Relaxed crystal structures

Ba2LaFeS5 (Fmmm), relaxed in r2SCAN:
{"group": "Fmmm", "cell": {"a": 11.591, "b": 11.692, "c": 13.554}, "sites": [["La", "8g", 0.1661, 0, 0], ["Ba", "8h", 0, 0.3427, 0], ["Ba", "8f", 0.25, 0.25, 0.25], ["Fe", "8i", 0, 0, 0.2521], ["S", "8e", 0.25, 0.25, 0], ["S", "16m", 0, 0.1411, 0.1409], ["S", "16n", 0.1555, 0, 0.3516]]}

Zn2Fe2S5 (P1), relaxed in r2SCAN:
{"group": "P1", "cell": {"a": 6.48, "b": 6.499, "c": 9.864, "alpha": 83.94, "beta": 70.91, "gamma": 70.8}, "sites": [["Fe", "1a", 0.9, 0.5, 0.2], ["Fe", "1a", 0.7996, 0.0094, 0.3949], ["Fe", "1a", 0.387, 0.0066, 0.2007], ["Fe", "1a", 0.0914, 0.5088, 0.8019], ["Zn", "1a", 0.7125, 0.5018, 0.5952], ["Zn", "1a", 0.6014, -0.0015, 0.8092], ["Zn", "1a", 0.4899, 0.5162, 0.0067], ["Zn", "1a", 0.1848, 0.0105, 0.6045], ["S", "1a", 0.977, 0.8743, 0.807], ["S", "1a", 0.8759, 0.3876, 0.0017], ["S", "1a", 0.7507, 0.8767, 0.206], ["S", "1a", 0.6762, 0.3742, 0.3919], ["S", "1a", 0.5751, 0.8836, 0.5963], ["S", "1a", 0.4718, 0.3823, 0.7995], ["S", "1a", 0.3532, 0.8895, 0.0064], ["S", "1a", 0.2688, 0.381, 0.2075], ["S", "1a", 0.1618, 0.884, 0.3947], ["S", "1a", 0.0826, 0.3846, 0.6011]]}

LiFeS2 (P1), relaxed in r2SCAN:
{"group": "P1", "cell": {"a": 6.69, "b": 6.662, "c": 10.058, "alpha": 83.16, "beta": 70.65, "gamma": 68.82}, "sites": [["Fe", "1a", 0.9, 0.5, 0.2], ["Fe", "1a", 0.7985, 0.0107, 0.4007], ["Fe", "1a", 0.3903, 0.0099, 0.1954], ["Fe", "1a", 0.0941, 0.5085, 0.8035], ["Fe", "1a", 0.6036, 0.017, 0.7985], ["Li", "1a", 0.7043, 0.5075, 0.6001], ["Li", "1a", 0.4973, 0.5069, 0.0008], ["Li", "1a", 0.1972, 0.0101, 0.5992], ["Li", "1a", -0.0006, 0.0094, 0.0006], ["Li", "1a", 0.285, 0.498, 0.4134], ["S", "1a", 0.9612, 0.8744, 0.8025], ["S", "1a", 0.881, 0.3978, 0.0048], ["S", "1a", 0.7592, 0.8698, 0.2123], ["S", "1a", 0.6895, 0.3679, 0.3852], ["S", "1a", 0.5932, 0.9036, 0.5991], ["S", "1a", 0.46, 0.3778, 0.8002], ["S", "1a", 0.3922, 0.8968, -0.0052], ["S", "1a", 0.2583, 0.3685, 0.2032], ["S", "1a", 0.1717, 0.8839, 0.3867], ["S", "1a", 0.0661, 0.3853, 0.6223]]}

AgFeS2 (P1), relaxed in r2SCAN:
{"group": "P1", "cell": {"a": 6.818, "b": 6.801, "c": 10.249, "alpha": 83.16, "beta": 70.85, "gamma": 68.04}, "sites": [["Fe", "1a", 0.9, 0.5, 0.2], ["Fe", "1a", 0.7985, 0.0082, 0.3951], ["Fe", "1a", 0.3908, 0.0084, 0.1924], ["Fe", "1a", 0.0919, 0.506, 0.8064], ["Fe", "1a", 0.6036, 0.0137, 0.7968], ["Ag", "1a", 0.6842, 0.516, 0.5918], ["Ag", "1a", 0.4912, 0.5045, 0.0045], ["Ag", "1a", 0.2134, -0.0196, 0.5916], ["Ag", "1a", -0.0082, 0.001, 0.008], ["Ag", "1a", 0.2832, 0.4944, 0.4219], ["S", "1a", 0.9572, 0.8666, 0.8016], ["S", "1a", 0.8874, 0.4016, 0.0054], ["S", "1a", 0.7502, 0.8647, 0.2173], ["S", "1a", 0.6985, 0.3597, 0.3761], ["S", "1a", 0.6037, 0.9096, 0.5959], ["S", "1a", 0.4548, 0.3706, 0.7987], ["S", "1a", 0.3987, 0.902, 0.9918], ["S", "1a", 0.252, 0.362, 0.2061], ["S", "1a", 0.1692, 0.886, 0.3756], ["S", "1a", 0.0574, 0.377, 0.6327]]}

LiFeS2 (P1), relaxed in r2SCAN:
{"group": "P1", "cell": {"a": 6.73, "b": 7.335, "c": 9.019, "alpha": 75.39, "beta": 68.15, "gamma": 89.92}, "sites": [["Fe", "1a", 0, 0, 0], ["Fe", "1a", 0.8178, 0.6023, 0.4037], ["Fe", "1a", 0.6095, 0.2102, 0.8011], ["Fe", "1a", 0.2413, 0.3077, 0.2008], ["Fe", "1a", 0.0312, 0.9123, 0.6029], ["Li", "1a", 0.4021, 0.803, 0.2077], ["Li", "1a", 0.2016, 0.3928, 0.6056], ["Li", "1a", 0.6459, 0.1064, 0.4033], ["Li", "1a", 0.4424, 0.6952, 0.8118], ["Li", "1a", 0.8352, 0.514, 0.0099], ["S", "1a", 0.2984, 0.0916, 0.0379], ["S", "1a", 0.7402, 0.864, 0.249], ["S", "1a", 0.0885, 0.6856, 0.4694], ["S", "1a", 0.5362, 0.4687, 0.642], ["S", "1a", 0.8901, 0.2565, 0.8702], ["S", "1a", 0.9045, 0.3872, 0.2608], ["S", "1a", 0.2733, 0.1612, 0.4411], ["S", "1a", 0.691, 0.9872, 0.6655], ["S", "1a", 0.0888, 0.7915, 0.8416], ["S", "1a", 0.4694, 0.5581, 0.0694]]}

NaFeS2 (P1), relaxed in r2SCAN:
{"group": "P1", "cell": {"a": 7.263, "b": 7.787, "c": 9.067, "alpha": 75.21, "beta": 68.26, "gamma": 89.01}, "sites": [["Fe", "1a", 0, 0, 0], ["Fe", "1a", 0.8333, 0.5864, 0.4054], ["Fe", "1a", 0.6063, 0.1957, 0.798], ["Fe", "1a", 0.2465, 0.2956, 0.1908], ["Fe", "1a", 0.0189, 0.8964, 0.6031], ["Na", "1a", 0.3856, 0.825, 0.2331], ["Na", "1a", 0.1886, 0.334, 0.6169], ["Na", "1a", 0.6529, 0.1306, 0.3785], ["Na", "1a", 0.4505, 0.6754, 0.8116], ["Na", "1a", 0.8474, 0.5432, -0.0062], ["S", "1a", 0.2871, 0.1176, 0.0062], ["S", "1a", 0.7821, 0.8399, 0.2433], ["S", "1a", 0.0449, 0.6546, 0.5129], ["S", "1a", 0.5589, 0.438, 0.6197], ["S", "1a", 0.8407, 0.2321, 0.9037], ["S", "1a", 0.9474, 0.3952, 0.2569], ["S", "1a", 0.2604, 0.1024, 0.4178], ["S", "1a", 0.708, 0.9818, 0.6719], ["S", "1a", 0.1059, 0.8362, 0.822], ["S", "1a", 0.454, 0.5254, 0.1143]]}

Na3Fe2S4 (P-1), relaxed in r2SCAN:
{"group": "P-1", "cell": {"a": 6.691, "b": 6.913, "c": 11.211, "alpha": 65.13, "beta": 90.19, "gamma": 61.25}, "sites": [["Fe", "2i", -0.0196, -0.0219, 0.1312], ["Fe", "2i", -0.0173, -0.0187, 0.3841], ["S", "2i", 0.1009, 0.2129, 0.968], ["S", "2i", 0.0238, 0.2785, 0.4061], ["S", "2i", 0.6685, 0.1747, 0.2064], ["S", "2i", 0.711, 0.2541, 0.6818], ["Na", "2i", 0.7864, 0.7227, 0.8136], ["Na", "2i", 0.6841, 0.6692, 0.457], ["Na", "2i", 0.564, 0.6674, 0.1317]]}

LiFeS2 (Pna21), relaxed in r2SCAN:
{"group": "Pna2_1", "cell": {"a": 6.534, "b": 7.805, "c": 6.234}, "sites": [["Fe", "4a", 0.0747, 0.1258, 0], ["Li", "4a", 0.0849, 0.6216, -0.0045], ["S", "4a", 0.0644, 0.1109, 0.3591], ["S", "4a", 0.0989, 0.6411, 0.3907]]}

NaFeS2 (P1), relaxed in r2SCAN:
{"group": "P1", "cell": {"a": 7.365, "b": 7.245, "c": 10.408, "alpha": 85.02, "beta": 67.33, "gamma": 61.35}, "sites": [["Fe", "1a", 0.9, 0.5, 0.2], ["Fe", "1a", 0.8249, 0.014, 0.359], ["Fe", "1a", 0.42, 0.0037, 0.1566], ["Fe", "1a", 0.1784, 0.4487, 0.7871], ["Fe", "1a", 0.7121, -0.0315, 0.7544], ["Na", "1a", 0.7959, 0.4288, 0.5781], ["Na", "1a", 0.4996, 0.508, 0.0346], ["Na", "1a", 0.379, 0.8821, 0.4873], ["Na", "1a", 1.1406, 0.0196, -0.1298], ["Na", "1a", 0.2129, 0.5437, 0.4549], ["S", "1a", 1.0756, 0.7841, 0.7279], ["S", "1a", 0.9376, 0.4188, -0.0083], ["S", "1a", 0.7331, 0.8734, 0.2112], ["S", "1a", 0.6776, 0.3781, 0.366], ["S", "1a", 0.7299, 0.8582, 0.5504], ["S", "1a", 0.5236, 0.3231, 0.7931], ["S", "1a", 0.5056, 0.879, 0.9415], ["S", "1a", 0.2311, 0.3518, 0.218], ["S", "1a", 0.1975, 0.8734, 0.2893], ["S", "1a", 0.165, 0.2667, 0.6378]]}
